Relaxed structures: BaGeOsO6

One point defect at a time was put into BaGeOsO6: Ge interstitial; Ba interstitial; Cu interstitial. The perfect cell has 27 atoms. Its lattice was held, and the atoms relaxed.

BaGeOsO6 (P312), relaxed in r2SCAN+D3(BJ):
{"group": "P312", "cell": {"a": 5.156, "c": 5.576}, "sites": [["Ba", "1a", 0, 0, 0], ["Ge", "1f", "2/3", "1/3", 0.5], ["O", "6l", 0.4185, 0.0016, 0.3016], ["Os", "1d", "1/3", "2/3", 0.5]]}

A neutral Ge interstitial in BaGeOsO6 (P312), 27-atom cell, relaxed in r2SCAN:
{"group": "R32", "cell": {"a": 8.944, "c": 16.867}, "sites": [["Ba", "3a", 0, 0, 0], ["Ba", "6c", 0, 0, 0.3131], ["Ge", "3b", 0, 0, 0.5], ["Ge", "9e", 0, 0.6771, 0.5], ["O", "18f", 0.0639, 0.5285, 0.8935], ["O", "18f", 0.0714, 0.5532, 0.564], ["O", "18f", 0.1058, 0.8924, 0.5591], ["Os", "9e", 0, 0.349, 0.5]]}

A neutral Ge interstitial in BaGeOsO6 (P312), 27-atom cell, relaxed in PBEsol:
{"group": "R32", "cell": {"a": 8.93, "c": 16.806}, "sites": [["Ba", "3a", 0, 0, 0], ["Ba", "6c", 0, 0, 0.3134], ["Ge", "3b", 0, 0, 0.5], ["Ge", "9e", 0, 0.6741, 0.5], ["O", "18f", 0.0653, 0.5295, 0.8947], ["O", "18f", 0.0733, 0.5499, 0.5643], ["O", "18f", 0.1072, 0.2154, 0.5597], ["Os", "9e", 0, 0.3459, 0.5]]}

A neutral Ge interstitial in BaGeOsO6 (P312), 27-atom cell, relaxed in r2SCAN+D3(BJ):
{"group": "R32", "cell": {"a": 8.931, "c": 16.728}, "sites": [["Ba", "3a", 0, 0, 0], ["Ba", "6c", 0, 0, 0.3128], ["Ge", "3b", 0, 0, 0.5], ["Ge", "9e", 0, 0.6772, 0.5], ["O", "18f", 0.0634, 0.5282, 0.894], ["O", "18f", 0.071, 0.5531, 0.5646], ["O", "18f", 0.1058, 0.8924, 0.5595], ["Os", "9e", 0, 0.3489, 0.5]]}

A neutral Ba interstitial in BaGeOsO6 (P312), 27-atom cell, relaxed in r2SCAN:
28
Lattice="5.164 0 -5.6222 2.582 4.4722 5.6222 2.582 -4.4722 5.6222" pbc="T T T"
O 6.662 -2.641 -1.784
O 2.31 0.1 -1.611
Ba 5.147 -0.383 -0.061
O 6.269 -1.987 1.487
O 7.983 0.1 1.488
O 3.631 -2.641 1.662
O 3.075 0.089 1.663
O 5.947 1.698 1.856
O 3.59 3.01 1.856
O 5.908 4.394 1.857
Ge 7.726 -1.438 2.522
Os 5.19 -2.956 2.749
Ge 2.565 -1.436 2.75
Os 2.565 1.598 2.75
Os 7.685 1.516 2.751
Ge 5.149 3.034 2.978
O 6.928 -2.774 3.644
O 9.285 -1.462 3.644
O 6.968 -0.078 3.643
O 4.138 -1.758 3.837
O 2.054 0.089 3.837
O 3.943 2.047 4.011
O 6.606 2.486 4.013
Ba 2.944 -4.201 5.563
Ba 7.729 -1.436 5.561
Ba 4.768 0.272 5.56
O 3.768 -2.425 7.111
O 3.574 2.714 7.285

A neutral Ba interstitial in BaGeOsO6 (P312), 27-atom cell, relaxed in PBEsol:
28
Lattice="5.1558 0 -5.602 2.5779 4.4651 5.602 2.5779 -4.4651 5.602" pbc="T T T"
O 6.654 -2.673 -1.774
O 2.262 0.102 -1.622
Ba 5.138 -0.37 -0.061
O 6.236 -1.945 1.5
O 8.015 0.102 1.5
O 3.622 -2.673 1.652
O 3.101 0.103 1.652
O 5.941 1.671 1.826
O 3.56 3.014 1.827
Ge 7.717 -1.435 2.543
Os 5.18 -2.947 2.74
Ge 2.561 -1.435 2.74
Os 7.675 1.518 2.74
Os 2.561 1.589 2.74
Ge 5.138 3.03 2.937
O 6.914 -2.794 3.654
O 9.295 -1.451 3.654
O 6.941 -0.06 3.653
O 4.163 -1.736 3.829
O 2.02 0.103 3.828
O 3.956 2.003 3.98
O 6.619 2.52 3.98
Ba 2.928 -4.2 5.541
Ba 7.716 -1.434 5.541
Ba 4.771 0.265 5.541
O 3.743 -2.462 7.102
O 3.536 2.729 7.253
O 8.492 -0.06 7.429

A neutral Ba interstitial in BaGeOsO6 (P312), 27-atom cell, relaxed in r2SCAN+D3(BJ):
28
Lattice="5.1564 0 -5.5759 2.5782 4.4656 5.5759 2.5782 -4.4656 5.5759" pbc="T T T"
O 6.649 -2.636 -1.764
O 2.323 0.105 -1.572
Ba 5.139 -0.367 -0.061
O 6.264 -2.001 1.45
O 7.955 0.105 1.451
O 3.629 -2.636 1.643
O 3.067 0.09 1.642
O 5.919 1.688 1.852
O 3.587 3.027 1.853
O 5.913 4.377 1.854
Ge 7.717 -1.435 2.479
Os 5.19 -2.953 2.728
Ge 2.561 -1.437 2.727
Os 7.666 1.513 2.727
Os 2.561 1.599 2.727
Ge 5.139 3.03 2.976
O 6.937 -2.778 3.603
O 9.269 -1.439 3.601
O 6.943 -0.088 3.601
O 4.135 -1.761 3.814
O 2.055 0.09 3.813
O 3.922 2.055 4.005
O 6.592 2.464 4.005
Ba 2.927 -4.201 5.514
Ba 7.717 -1.433 5.515
Ba 4.773 0.265 5.517
O 3.778 -2.411 7.025
O 3.565 2.705 7.217

A neutral Cu interstitial in BaGeOsO6 (P312), 27-atom cell, spin-polarized, relaxed in PBEsol (doubtful):
28
Lattice="5.1558 0 -5.602 2.5779 4.4651 5.602 2.5779 -4.4651 5.602" pbc="T T T"
O 2.185 -0.003 -1.874
O 6.729 -2.723 -1.763
O 6.737 2.833 -1.769
Ba 5.138 -0.025 -0.061
Ba 0.39 0.055 -0.095
O 3.548 -2.723 1.641
O 3.07 0.027 1.635
O 3.54 2.833 1.647
O 6.187 -1.831 1.651
O 6.068 1.661 1.687
O 8.091 -0.003 1.752
Ge 5.147 2.945 2.622
Os 5.128 -2.942 2.695
Ge 2.561 -1.477 2.74
Os 2.561 1.523 2.74
Os 7.727 1.523 2.785
Ge 7.708 -1.52 2.858
O 6.787 -2.804 3.793
O 4.142 -1.779 3.808
O 2.051 0.027 3.845
O 4.091 1.858 3.815
O 6.668 2.634 3.829
O 6.997 -0.057 3.889
Cu 7.716 -0.106 5.541
Ba 4.731 0.055 5.575
O 8.436 -0.057 7.194
O 3.608 -2.608 7.267
O 3.557 2.687 7.274

A neutral Cu interstitial in BaGeOsO6 (P312), 27-atom cell, spin-polarized, relaxed in r2SCAN+D3(BJ) (doubtful):
28
Lattice="5.1564 0 -5.5759 2.5782 4.4656 5.5759 2.5782 -4.4656 5.5759" pbc="T T T"
O 2.21 0.015 -1.867
O 6.746 -2.718 -1.738
O 6.684 2.805 -1.741
Ba 5.139 0.024 -0.061
Ba 0.404 0.054 -0.085
O 3.532 -2.718 1.617
O 6.204 -1.854 1.593
O 2.991 0.013 1.604
O 3.594 2.805 1.62
O 8.068 0.015 1.746
O 6.058 1.658 1.733
Os 5.133 -2.944 2.644
Ge 5.146 2.954 2.638
Ge 2.561 -1.49 2.727
Os 2.561 1.514 2.727
Ge 7.71 -1.512 2.817
Os 7.724 1.522 2.811
O 6.799 -2.808 3.721
O 4.153 -1.779 3.756
O 4.042 1.956 3.832
O 6.976 -0.092 3.865
O 2.131 0.013 3.85
O 6.652 2.611 3.861
Cu 7.717 -0.183 5.515
Ba 4.717 0.054 5.539
O 3.658 -2.509 7.199
O 8.458 -0.092 7.166
O 3.547 2.686 7.275
